Relaxed structures: P63/mmc V2AlC(0001) on P63/m Si3N4(0001)

7 cells of V2AlC(0001) on 1 of Si3N4(0001), with [5-4-10] along [11-20]; the film is strained by −0.3% and −0.3% in the plane and +0.2% along its normal. The learned potential PET-MAD placed the film on the substrate, for up to three pairs of terminations. DFT then relaxed up to 6 Å on each side of the interface, with the rest of the substrate held and the rest of the film rigid, and the same atoms of each slab alone.

The interface (14 Al, 14 C, 52 N, 39 Si and 28 V atoms), relaxed in r2SCAN+rVV10:
147
Lattice="7.5971 0 0 -3.7985 6.5793 0 0 0 44.8" pbc="T T F"
N -0.004 4.39 7.165
N 5.223 0.261 7.358
N 1.411 1.934 7.364
N 4.756 4.396 7.361
Si 0.042 2.711 7.631
Si -1.481 5.187 7.633
Si 1.431 5.266 7.628
Si 5.189 1.179 8.762
Si 2.226 1.498 8.764
N 3.799 2.194 8.821
Si 3.978 3.906 8.765
N -1.04 2.274 8.861
N 2.345 4.546 8.862
N -1.315 6.343 8.863
N 5.251 0.237 10.283
N 1.377 1.915 10.284
Si -0.185 2.654 10.335
N -0.002 4.386 10.281
N 4.764 4.431 10.284
Si 1.59 5.095 10.337
Si -1.41 5.412 10.337
Si 5.178 1.157 11.746
Si 2.211 1.518 11.746
Si 4.006 3.905 11.746
N -1.023 2.185 11.76
N 3.799 2.193 11.75
N 2.416 4.599 11.76
N -1.394 6.373 11.761
N 5.205 0.201 13.202
N 1.37 1.972 13.202
Si -0.215 2.672 13.202
N 0 4.386 13.202
N 4.821 4.407 13.202
Si 1.592 5.057 13.202
Si -1.377 5.43 13.202
Si 5.176 1.149 14.654
Si 2.206 1.522 14.654
N -1.022 2.172 14.654
N 3.799 2.193 14.654
Si 4.014 3.907 14.654
N 2.428 4.608 14.654
N -1.406 6.378 14.654
N 5.205 0.201 16.105
N 1.37 1.972 16.105
Si -0.215 2.672 16.105
N 0 4.386 16.105
N 4.821 4.407 16.105
Si 1.592 5.057 16.105
Si -1.377 5.43 16.105
Si 5.176 1.149 17.556
Si 2.206 1.522 17.556
N -1.022 2.172 17.556
N 3.799 2.193 17.556
Si 4.014 3.907 17.556
N 2.428 4.608 17.556
N -1.406 6.378 17.556
N 5.205 0.201 19.008
N 1.37 1.972 19.008
Si -0.215 2.672 19.008
N 0 4.386 19.008
N 4.821 4.407 19.008
Si 1.592 5.057 19.008
Si -1.377 5.43 19.008
Si 5.173 1.15 20.468
Si 2.208 1.525 20.468
N -1.015 2.163 20.453
N 3.798 2.194 20.465
Si 4.015 3.906 20.468
N 2.433 4.619 20.453
N -1.417 6.378 20.452
N 5.17 0.209 21.928
N 1.394 1.997 21.927
Si -0.202 2.663 21.892
N 0 4.386 21.922
N 4.831 4.374 21.926
Si 1.593 5.074 21.892
Si -1.391 5.423 21.892
N -1.002 2.102 23.32
N 2.48 4.663 23.32
N -1.474 6.396 23.319
Si 5.158 1.137 23.417
Si 2.203 1.544 23.415
N 3.798 2.195 23.418
Si 4.035 3.901 23.415
N 0.004 4.386 24.692
Si -0.224 2.656 24.753
Si 1.614 5.058 24.755
Si -1.382 5.446 24.751
N 5.039 0.223 24.901
N 1.466 2.102 24.896
N 4.892 4.259 24.892
V 3.267 0.593 26.585
V 5.452 2.511 26.579
V 2.681 3.444 26.587
V 0.619 1.514 26.705
V -2.789 5.278 26.703
V 2.176 6.341 26.709
V 0.001 4.379 26.794
C 3.799 2.187 27.687
C 1.651 0.267 27.787
C 6.536 1.284 27.788
C 1.101 3.116 27.787
C -1.643 4.056 27.782
C 3.212 5.004 27.789
C 0.544 5.963 27.786
V 4.874 0.962 28.871
V 2.2 1.866 28.873
V -0.55 2.803 28.909
V 4.324 3.728 28.87
V 1.639 4.692 28.91
V -1.091 5.642 28.909
V 3.799 6.571 28.917
Al 3.256 0.619 31.053
Al 0.543 1.559 31.053
Al 5.427 2.499 31.053
Al 2.714 3.439 31.053
Al 0.001 4.379 31.053
Al -2.713 5.319 31.053
Al 2.171 6.259 31.053
V 4.885 0.931 33.203
V 2.172 1.871 33.203
V -0.541 2.811 33.203
V 4.343 3.751 33.203
V 1.63 4.691 33.203
V -1.084 5.631 33.203
V 3.8 6.571 33.203
C 1.63 0.305 34.339
C 6.514 1.245 34.339
C 3.801 2.184 34.339
C 1.087 3.124 34.339
C -1.626 4.064 34.339
C 3.258 5.004 34.339
C 0.545 5.944 34.339
V 3.257 0.62 35.465
V 0.544 1.56 35.465
V 5.428 2.5 35.465
V 2.715 3.44 35.465
V 0.001 4.38 35.465
V -2.712 5.32 35.465
V 2.172 6.26 35.465
Al 4.89 0.936 37.672
Al 2.177 1.876 37.672
Al -0.537 2.816 37.672
Al 4.347 3.756 37.672
Al 1.634 4.696 37.672
Al -1.079 5.636 37.672
Al -3.793 6.576 37.672

The strained slab of P63/mmc V2AlC(0001) alone (14 Al, 14 C and 28 V atoms), relaxed in r2SCAN+rVV10:
56
Lattice="7.5971 0 0 -3.7985 6.5793 0 0 0 24" pbc="T T F"
V 3.255 0.62 6.504
V 0.542 1.56 6.504
V 5.426 2.5 6.504
V 2.712 3.44 6.504
V -0.001 4.38 6.504
V -2.714 5.32 6.504
V 2.17 6.26 6.504
C 1.628 0.306 7.551
C 6.512 1.246 7.551
C 3.799 2.186 7.551
C 1.086 3.125 7.551
C -1.627 4.065 7.551
C 3.256 5.005 7.551
C 0.543 5.945 7.551
V 4.886 0.931 8.705
V 2.172 1.871 8.705
V -0.541 2.811 8.705
V 4.343 3.751 8.705
V 1.63 4.691 8.705
V -1.084 5.631 8.705
V 3.8 6.571 8.705
Al 3.256 0.618 10.872
Al 0.543 1.558 10.872
Al 5.427 2.498 10.872
Al 2.714 3.438 10.872
Al 0 4.378 10.872
Al -2.713 5.318 10.872
Al 2.171 6.258 10.872
V 4.885 0.93 13.022
V 2.172 1.87 13.022
V -0.541 2.81 13.022
V 4.343 3.75 13.022
V 1.629 4.69 13.022
V -1.084 5.63 13.022
V 3.8 6.57 13.022
C 1.63 0.304 14.159
C 6.514 1.244 14.159
C 3.801 2.183 14.159
C 1.087 3.123 14.159
C -1.626 4.063 14.159
C 3.258 5.003 14.159
C 0.545 5.943 14.159
V 3.257 0.619 15.284
V 0.544 1.559 15.284
V 5.428 2.499 15.284
V 2.715 3.439 15.284
V 0.001 4.379 15.284
V -2.712 5.319 15.284
V 2.172 6.259 15.284
Al 4.89 0.935 17.491
Al 2.176 1.875 17.491
Al -0.537 2.815 17.491
Al 4.347 3.755 17.491
Al 1.634 4.695 17.491
Al -1.079 5.635 17.491
Al -3.793 6.575 17.491
